Relaxed structures: In0.8125Ga0.1875As/In0.6875Al0.3125As0.75Sb0.25 on In0.625Al0.375As(001)

Each layer is strained to the substrate's lattice, and an alloy is one quasirandom cell.

Bulk In0.6875Al0.3125As0.75Sb0.25, strained in its (001) plane (5 Al, 12 As, 11 In and 4 Sb atoms), relaxed in r2SCAN+rVV10:
32
Lattice="8.3835 0 0 0 8.3835 0 0 0 12.412" pbc="T T T"
In 4.135 0.028 0.614
In 4.12 4.168 0.646
In 0.061 0.119 0.705
Al 0.117 4.067 0.71
As 2.033 4.167 2.211
Sb 6.375 4.163 2.24
As 2.134 0.008 2.312
Sb 6.25 0.017 2.375
In 2.101 6.236 3.842
In 2.119 2.134 3.858
In 6.255 2.143 4.085
In 6.273 6.234 4.069
As 0.053 2.123 5.478
As 0.064 6.259 5.507
As 4.127 2.233 5.558
As 4.121 6.156 5.581
In 0.082 0.016 6.996
In 4.119 0.028 6.976
In 0 4.175 7.097
Al 4.168 4.164 7.07
As 2.199 4.081 8.528
As 2.103 0.133 8.621
As 6.167 4.164 8.585
Sb 6.29 0.008 8.693
Al 2.107 2.138 10.04
In 2.164 6.276 9.956
Al 6.287 2.224 10.145
Al 6.184 6.145 10.067
As 4.158 2.118 11.426
As 0.049 2.22 11.487
As 4.239 6.272 11.52
Sb 8.33 6.184 11.593

A superlattice of the two layers (6 Al, 42 As, 5 Ga, 37 In and 6 Sb atoms), relaxed in r2SCAN:
96
Lattice="8.3835 0 0 0 8.3835 0 0 0 36.8805" pbc="T T T"
In 0.005 4.216 0.776
Ga 4.17 4.23 0.788
In 4.186 8.328 0.75
In 8.38 8.346 0.839
As 2.186 4.207 2.218
As 6.187 4.292 2.244
As 2.126 8.372 2.334
As 6.247 8.266 2.373
In 2.145 2.135 3.803
In 6.245 2.127 3.76
Ga 6.24 6.238 3.788
In 2.126 6.25 3.831
As 8.27 6.27 5.204
As 8.377 2.099 5.271
As 4.292 6.189 5.319
As 4.208 2.194 5.396
Ga 4.221 4.208 6.797
In 8.371 4.202 6.802
In 4.214 8.366 6.804
In 8.363 8.362 6.803
As 2.209 4.205 8.227
As 6.189 4.19 8.257
As 2.11 8.378 8.347
As 6.277 0.002 8.379
In 2.158 2.139 9.869
In 6.244 2.138 9.87
In 6.244 6.247 9.862
In 2.156 6.251 9.863
As 0.003 6.261 11.333
As 8.379 2.118 11.357
As 4.218 2.191 11.525
As 4.206 6.201 11.499
Ga 4.225 4.213 12.95
In 8.357 4.204 12.92
In 8.353 8.367 12.87
In 4.232 8.373 12.984
As 2.187 4.19 14.316
As 2.06 0.009 14.415
As 6.208 4.275 14.451
As 6.337 8.289 14.553
In 2.09 2.131 15.914
In 2.084 6.26 15.895
In 6.306 2.12 15.985
Ga 6.295 6.251 15.954
As 4.261 6.291 17.345
As 8.319 6.186 17.421
As 4.166 2.09 17.467
As 0.04 2.194 17.542
Al 0.079 4.226 18.918
In 4.144 4.229 18.945
In 0.054 8.348 18.97
In 4.126 8.345 18.959
As 2.002 4.236 20.438
Sb 6.395 4.226 20.524
As 2.103 8.354 20.606
Sb 6.266 8.354 20.671
In 2.082 2.163 22.063
In 2.095 6.228 22.151
In 6.273 2.152 22.308
In 6.266 6.233 22.407
As 0.051 2.135 23.73
As 4.119 2.247 23.76
As 0.066 6.262 23.812
As 4.107 6.161 23.88
In 4.119 0.061 25.221
In 0.083 0.036 25.263
Al 4.164 4.149 25.32
In 0 4.168 25.369
As 2.203 4.075 26.783
As 6.16 4.158 26.837
Sb 6.282 0.013 26.95
As 2.11 0.14 26.872
In 2.163 6.277 28.202
Al 2.107 2.138 28.287
Al 6.177 6.14 28.317
Al 6.281 2.228 28.394
As 4.153 2.125 29.667
As 0.05 2.223 29.716
Sb 8.327 6.179 29.841
As 4.232 6.262 29.772
In 4.139 0.035 31.251
In 0.059 0.131 31.344
In 4.104 4.159 31.314
Al 0.132 4.053 31.359
As 2.134 0.03 32.939
As 2.024 4.137 32.894
Sb 6.382 4.127 32.873
Sb 6.248 0.045 33.009
In 2.088 6.262 34.449
In 2.12 2.101 34.562
In 6.286 6.228 34.641
In 6.252 2.143 34.76
As 4.138 6.161 36.129
As 0.049 6.299 36.096
As 0.037 2.072 36.176
As 4.143 2.202 36.265
